Relaxed surfaces of NaAcS2 (R-3m)

Miller indices refer to the conventional cell with roughly a = 4.3 Å, c = 20.5 Å. A slab's termination, or an adsorbate's site, needn't be the most stable one. Unless it was free, the lattice is the bulk crystal's, which may come from another functional.

A (0001) slab (4 Ac, 4 Na and 8 S atoms), relaxed in r2SCAN:
16
Lattice="4.3627 0 0 0 7.5564 0 0 0 29.1379" pbc="T T F"
Na 0 0.087 8.36
S 2.181 6.403 9.523
S 0 2.397 9.735
Ac 0 4.993 11.102
Ac 2.181 1.247 11.382
S 2.181 3.846 12.806
S 0 7.432 12.897
Na 2.181 6.194 14.521
Na 0 2.622 14.617
S 2.181 1.384 16.241
S 0 4.97 16.331
Ac 0 0.012 17.756
Ac 2.181 3.823 18.036
S 2.181 6.419 19.403
S 0 2.413 19.615
Na 2.181 1.172 20.778

A (0001) slab (2 Ac, 2 Na and 4 S atoms), relaxed in r2SCAN with the first 4 atoms held:
8
Lattice="4.3627 0 0 -2.1813 3.7782 0 0 0 27.4234" pbc="T T F"
S 2.181 1.259 11.14
Na 0 0 12.854
S 0 2.519 14.569
Ac 2.181 1.259 16.189
S 0 0 7.976
Ac 0 2.519 9.37
S 0 0 17.972
Na 0 2.519 19.37

A (10-14) slab (5 Ac, 5 Na and 10 S atoms), relaxed in r2SCAN:
20
Lattice="4.3627 0 0 0 8.3578 0 0 0 27.9159" pbc="T T F"
S 0 3.716 7.931
Ac 2.181 5.656 7.989
S 0 7.737 7.965
Na 2.181 1.683 8.067
Na 0 3.795 10.891
S 2.181 5.921 10.88
Ac 0 7.991 10.919
S 2.181 1.675 10.985
S 0 8.201 13.92
Ac 2.181 1.902 13.958
S 0 3.96 13.996
Na 2.181 6.08 13.958
S 2.181 2.128 16.931
Na 0 0.008 17.025
Ac 0 4.17 16.997
S 2.181 6.24 17.036
Na 2.181 2.12 19.849
Ac 2.181 6.505 19.927
S 0 0.087 19.985
S 0 4.424 19.951

A (10-17) slab (14 Ac, 14 Na and 28 S atoms), relaxed in r2SCAN:
56
Lattice="8.7254 0 0 -2.1813 11.0541 0 0 0 31.7557" pbc="T T F"
Na 6.54 10.658 8.132
S -0.092 8.901 8.502
S 4.457 8.897 8.514
Ac 2.18 7.01 9.063
Ac 6.551 6.893 9.215
S 0.054 5.067 9.613
S 4.314 5.084 9.617
Na 6.471 3.193 10.318
Na 2.229 3.255 10.32
S -0.007 1.005 10.658
S 4.372 1.051 10.843
Ac 0.027 10.094 11.221
Ac 4.34 10.079 11.238
S 2.175 8.069 11.765
S 6.554 8.095 11.849
Na 0.041 6.019 12.428
Na 4.324 6.019 12.439
S 2.18 3.974 13.113
S 6.545 3.978 13.078
Ac -0.002 1.991 13.571
Ac 4.364 1.979 13.645
S 4.379 11.048 14.099
S -0.016 11.052 14.082
Na 2.162 9.031 14.722
Na 6.563 9.039 14.695
S 4.348 6.993 15.307
S 0.014 7.019 15.374
Ac 2.179 5.006 15.899
Ac 6.547 5.032 15.856
S -0.014 3.019 16.382
S 4.378 3.045 16.449
Na 6.564 1.007 17.033
Na 2.162 0.999 17.06
S 2.165 10.044 17.657
S 6.56 10.04 17.674
Ac 4.361 8.059 18.11
Ac 0.002 8.047 18.185
S 6.545 6.064 18.643
S 2.181 6.06 18.677
Na -0.041 4.019 19.328
Na 4.401 4.02 19.317
S 2.171 1.943 19.906
S 6.55 1.969 19.99
Ac 2.204 11.014 20.517
Ac 6.517 10.998 20.534
S 4.354 8.987 20.912
S 0.007 9.033 21.097
Na 2.254 6.845 21.437
Na 6.497 6.783 21.436
S -0.054 4.971 22.143
S 4.412 4.954 22.139
Ac 2.175 3.145 22.541
Ac 6.546 3.028 22.693
S 4.268 1.142 23.242
S 0.092 1.137 23.254
Na 0.004 10.434 23.624

A (1 0 -1 10) slab (7 Ac, 7 Na and 14 S atoms), relaxed in r2SCAN:
28
Lattice="4.3627 0 0 0 14.2508 0 0 0 28.0932" pbc="T T F"
S 0 2.063 7.967
Ac 2.181 0.327 8.817
Na 0 7.437 9.101
S 2.181 5.809 9.61
S 0 12.758 9.656
Ac 0 3.754 10.285
Na 2.181 11.164 10.637
S 2.181 1.941 11.284
S 0 8.986 11.414
Na 0 0.024 12.199
Ac 2.181 7.063 12.324
S 0 5.191 13.034
S 2.181 12.337 13.238
Na 2.181 3.339 14.047
Ac 0 10.464 14.047
S 2.181 8.591 14.855
S 0 1.487 15.059
Ac 2.181 13.866 15.769
Na 0 6.654 15.894
S 0 11.942 16.68
S 2.181 4.737 16.81
Na 2.181 9.764 17.456
Ac 0 2.924 17.809
S 0 8.171 18.437
S 2.181 0.869 18.483
Na 0 13.492 18.992
Ac 2.181 6.351 19.276
S 0 4.615 20.126
